Relaxed structures: I4/mcm Hf2Ge(101) on Pnnm NiSb2(010)

3 cells of Hf2Ge(101) on 4 of NiSb2(010), with [010] along [101]; the film is strained by −0.2% and −4.0% in the plane and +1.3% along its normal. The learned potential PET-MAD placed the film on the substrate, for up to three pairs of terminations. DFT then relaxed up to 6 Å on each side of the interface, with the rest of the substrate held and the rest of the film rigid, and the same atoms of each slab alone.

The interface (18 Ge, 36 Hf, 16 Ni and 32 Sb atoms), relaxed in r2SCAN+rVV10:
102
Lattice="3.848 5.172 0 -11.5439 5.172 0 0 0 38.4" pbc="T T F"
Sb -7.698 3.718 7.116
Sb -3.85 3.718 7.116
Sb -0.002 3.718 7.116
Sb -7.698 8.89 7.116
Ni -1.926 2.536 8.222
Ni -9.622 7.708 8.222
Ni -5.774 7.708 8.222
Ni -1.926 7.708 8.222
Sb 0 0.966 8.748
Sb -7.696 6.138 8.748
Sb -3.848 6.138 8.748
Sb 0 6.138 8.748
Sb -5.773 3.743 10.344
Sb -1.925 3.743 10.344
Sb 1.923 3.743 10.344
Sb -5.773 8.915 10.344
Ni -0.001 0.005 11.19
Ni -7.697 5.177 11.19
Ni -3.849 5.177 11.19
Ni -0.001 5.177 11.19
Sb -1.924 1.45 12.063
Sb -9.62 6.622 12.063
Sb -5.772 6.622 12.063
Sb -1.924 6.622 12.063
Sb 0.013 4.002 13.422
Sb -7.716 4.088 13.469
Sb -3.819 4.12 13.451
Sb -7.707 9.2 13.464
Ni -1.932 2.596 14.289
Ni -5.757 2.686 14.288
Ni -9.632 7.727 14.339
Ni -5.778 7.794 14.35
Sb -0.029 6.347 15.055
Sb -0.033 1.114 15.201
Sb -3.813 6.43 15.184
Sb -7.692 6.346 15.253
Sb -1.966 3.672 16.586
Sb -5.704 3.867 16.622
Sb 1.88 3.541 16.727
Sb -5.786 8.816 16.821
Ni -0.032 5.082 17.161
Ni 3.727 5.08 17.434
Ni -3.7 5.27 17.413
Ni -7.686 5.169 17.538
Sb -2.138 1.327 18.184
Sb -1.661 6.67 18.186
Sb -9.797 6.333 18.476
Sb -5.622 6.362 18.573
Hf -2.933 5.189 20.224
Hf -7.724 5.271 20.342
Hf 3.158 5.381 20.279
Ge -6.251 2.875 20.601
Ge -0.975 3.08 20.562
Ge -7.439 8.067 20.63
Hf -3.602 2.112 20.916
Hf 1.506 2.21 21.18
Hf -4.969 7.295 21.267
Hf -4.945 4.651 22.396
Hf 0.226 4.792 22.415
Hf -10.03 4.735 22.453
Ge -2.339 3.886 22.7
Ge -7.471 3.893 22.81
Ge 2.814 3.939 22.763
Hf -0.961 1.536 23.077
Hf -7.404 6.672 23.135
Hf -2.278 6.65 23.079
Hf -3.696 2.153 24.45
Hf 1.44 2.187 24.496
Hf -4.986 7.321 24.501
Ge -3.603 4.929 24.822
Ge 1.538 4.962 24.836
Ge -8.735 4.939 24.866
Hf -1.041 4.141 25.212
Hf -6.17 4.125 25.265
Hf -7.465 9.311 25.274
Hf -1.035 1.582 26.532
Hf -7.448 6.754 26.532
Hf -2.317 6.754 26.532
Ge -10.013 5.927 26.943
Ge -4.882 5.927 26.943
Ge 0.248 5.927 26.943
Hf -3.507 3.536 27.288
Hf 1.624 3.536 27.288
Hf -4.789 8.708 27.288
Hf -6.23 4.194 28.664
Hf -1.099 4.194 28.664
Hf -7.512 9.366 28.664
Ge 0.259 1.801 28.976
Ge -6.155 6.973 28.976
Ge -1.024 6.973 28.976
Hf -8.698 6.14 29.443
Hf -3.568 6.14 29.443
Hf 1.563 6.14 29.443
Hf -3.489 3.522 30.6
Hf 1.642 3.522 30.6
Hf -4.772 8.694 30.6
Ge -6.09 2.83 31.321
Ge -0.959 2.83 31.321
Hf -11.241 5.537 31.327
Hf -6.11 5.537 31.327
Hf -0.98 5.537 31.327
Ge -7.372 8.002 31.321

The strained slab of I4/mcm Hf2Ge(101) alone (18 Ge and 36 Hf atoms), relaxed in r2SCAN+rVV10:
54
Lattice="3.848 5.172 0 -11.5439 5.172 0 0 0 24" pbc="T T F"
Ge -6.178 2.903 6.556
Ge -1.048 2.903 6.556
Hf -7.578 5.33 6.581
Hf -2.447 5.33 6.581
Hf 2.683 5.331 6.581
Ge -7.461 8.075 6.556
Hf -3.662 2.172 7.293
Hf 1.468 2.172 7.293
Hf -4.945 7.344 7.293
Hf -10.037 4.728 8.435
Hf -4.907 4.728 8.435
Hf 0.224 4.728 8.435
Ge -7.447 3.899 8.907
Ge -2.317 3.899 8.907
Ge 2.814 3.899 8.907
Hf -0.961 1.51 9.223
Hf -7.375 6.682 9.223
Hf -2.244 6.682 9.223
Hf -3.688 2.17 10.6
Hf 1.443 2.17 10.6
Hf -4.971 7.342 10.6
Ge -8.728 4.94 10.927
Ge -3.597 4.94 10.927
Ge 1.533 4.94 10.927
Hf -6.17 4.148 11.374
Hf -1.039 4.148 11.374
Hf -7.452 9.32 11.374
Hf -1.027 1.587 12.637
Hf -7.44 6.759 12.637
Hf -2.31 6.759 12.637
Ge -10.005 5.932 13.049
Ge -4.875 5.932 13.049
Ge 0.256 5.932 13.049
Hf -3.499 3.541 13.394
Hf 1.632 3.541 13.394
Hf -4.782 8.713 13.394
Hf -6.222 4.199 14.769
Hf -1.091 4.199 14.769
Hf -7.504 9.371 14.769
Ge 0.266 1.806 15.082
Ge -6.147 6.978 15.082
Ge -1.016 6.978 15.082
Hf -8.69 6.146 15.549
Hf -3.56 6.146 15.549
Hf 1.571 6.146 15.549
Hf -3.481 3.527 16.706
Hf 1.65 3.527 16.706
Hf -4.764 8.699 16.706
Ge -6.082 2.835 17.427
Ge -0.951 2.835 17.427
Hf -11.233 5.542 17.432
Hf -6.102 5.542 17.432
Hf -0.972 5.542 17.432
Ge -7.365 8.007 17.427
